Relaxed crystal structures

Ta12MoO33 (C2), relaxed in r2SCAN:
{"group": "C2", "cell": {"a": 22.381, "b": 3.821, "c": 17.799, "beta": 123.43}, "sites": [["Ta", "4c", 0.035, 0.0015, 0.2862], ["Ta", "4c", 0.0831, 0, 0.6192], ["Ta", "4c", 0.1305, 0.504, 0.2322], ["Ta", "4c", 0.1337, 0.9953, 0.955], ["Ta", "4c", 0.2016, 0.0007, 0.5263], ["Ta", "4c", 0.2474, 0.4982, 0.1372], ["Mo", "2a", 0, 0.2481, 0], ["O", "2b", 0, -0.0002, 0.5], ["O", "4c", 0.0241, 0.0008, 0.6738], ["O", "4c", 0.0337, 0.5005, 0.0982], ["O", "4c", 0.049, -0.0001, 0.8442], ["O", "4c", 0.0504, 0.5015, 0.2696], ["O", "4c", 0.0719, 0.999, 0.0135], ["O", "4c", 0.0898, 0.5, 0.6311], ["O", "4c", 0.1058, 0.002, 0.2307], ["O", "4c", 0.1225, 0.0011, 0.4029], ["O", "4c", 0.1472, 0.0004, 0.5739], ["O", "4c", 0.1492, 0.4976, 0.9905], ["O", "4c", 0.1751, -0.0009, 0.7498], ["O", "4c", 0.1786, 0.4992, 0.1748], ["O", "4c", 0.1969, -0.0015, 0.9183], ["O", "4c", 0.2074, 0.501, 0.3491], ["O", "4c", 0.2218, 0.5008, 0.5189], ["O", "4c", 0.2233, -0.0019, 0.1013]]}

Cs2MoO4 (Pnma), relaxed in r2SCAN:
{"group": "Pnma", "cell": {"a": 8.544, "b": 6.538, "c": 11.632}, "sites": [["Cs", "4c", 0.6699, 0.25, 0.4153], ["Cs", "4c", 0.9901, 0.25, 0.7059], ["Mo", "4c", 0.2254, 0.25, 0.4215], ["O", "4c", 0.0187, 0.25, 0.4191], ["O", "4c", 0.294, 0.25, 0.5655], ["O", "8d", 0.2969, 0.0281, 0.3517]]}

Th2MoO5 (I4/m), relaxed in r2SCAN:
{"group": "I4/m", "cell": {"a": 8.841, "c": 5.877}, "sites": [["Th", "8h", 0.1897, 0.3893, 0], ["Mo", "4e", 0, 0, 0.1807], ["O", "16i", 0.1, 0.2073, 0.2696], ["O", "4d", 0, 0.5, 0.25]]}

Th7Mo2O16 (I4/mmm), relaxed in r2SCAN:
{"group": "I4/mmm", "cell": {"a": 7.963, "c": 11.425}, "sites": [["Mo", "4e", 0, 0, 0.091], ["Th", "2b", 0, 0, 0.5], ["Th", "4c", 0, 0.5, 0], ["Th", "8f", 0.25, 0.25, 0.25], ["O", "16n", 0, 0.2571, 0.1319], ["O", "16n", 0, 0.2504, 0.3764]]}

Mg2Mo3O8 (P63mc), relaxed in r2SCAN:
{"group": "P6_3mc", "cell": {"a": 5.754, "c": 9.924}, "sites": [["Mg", "2b", "1/3", "2/3", 0.949], ["Mg", "2b", "1/3", "2/3", 0.5134], ["Mo", "6c", 0.1455, 0.8545, 0.2522], ["O", "2a", 0, 0, 0.3947], ["O", "2b", "1/3", "2/3", 0.1466], ["O", "6c", 0.4875, 0.5125, 0.3685], ["O", "6c", 0.1674, 0.8326, 0.6352]]}

Mg5Mo6O15 (I-4m2), relaxed in r2SCAN:
{"group": "I-4m2", "cell": {"a": 8.273, "c": 8.193}, "sites": [["Mg", "2c", 0, 0.5, 0.25], ["Mg", "8i", 0.2575, 0, 0.4884], ["Mo", "4e", 0, 0, 0.2289], ["Mo", "8i", 0.2314, 0, 0.0055], ["O", "2b", 0, 0, 0.5], ["O", "4f", 0, 0.5, 0.0103], ["O", "8g", 0.2444, 0.2444, 0], ["O", "8i", 0.2381, 0, 0.2426], ["O", "8i", 0.2442, 0, 0.7582]]}

Mg4Mo6O15 (Fmm2), relaxed in r2SCAN:
{"group": "Fmm2", "cell": {"a": 8.202, "b": 11.729, "c": 11.468}, "sites": [["Mg", "8c", 0, 0.1297, 0.378], ["Mg", "8b", 0.25, 0.25, 0.2332], ["Mo", "8d", 0.2373, 0, -0.0013], ["Mo", "8c", 0, 0.1148, 0.1046], ["Mo", "8c", 0, 0.1098, 0.8732], ["O", "4a", 0, 0, 0.484], ["O", "8c", 0, 0.2424, 0.248], ["O", "4a", 0, 0, 0.2347], ["O", "4a", 0, 0, 0.7503], ["O", "8c", 0, 0.236, -0.0106], ["O", "16e", 0.2391, 0.1211, 0.1141], ["O", "16e", 0.243, 0.1209, 0.87]]}

Ba2MoO5 (Pna21), relaxed in r2SCAN:
{"group": "Pna2_1", "cell": {"a": 7.475, "b": 11.372, "c": 5.826}, "sites": [["Ba", "4a", 0.1898, 0.4158, 0.25], ["Ba", "4a", 0.4772, 0.7123, 0.2545], ["Mo", "4a", 0.1894, 0.0692, 0.2554], ["O", "4a", 0.3181, 0.1138, -0.0033], ["O", "4a", 0.3361, 0.1192, 0.4783], ["O", "4a", 0.275, 0.9101, 0.2217], ["O", "4a", 0.0354, 0.1958, 0.2253], ["O", "4a", -0.0138, -0.0029, 0.9657]]}

Ca3MoO6 (R3), relaxed in r2SCAN:
{"group": "R3", "cell": {"a": 5.653, "c": 14.378}, "sites": [["Mo", "3a", 0, 0, 0.005], ["Ca", "3a", 0, 0, 0.5132], ["Ca", "3a", 0, 0, 0.2882], ["Ca", "3a", 0, 0, 0.7886], ["O", "9b", 0.0558, 0.3114, 0.0711], ["O", "9b", 0.9724, 0.7191, 0.917]]}
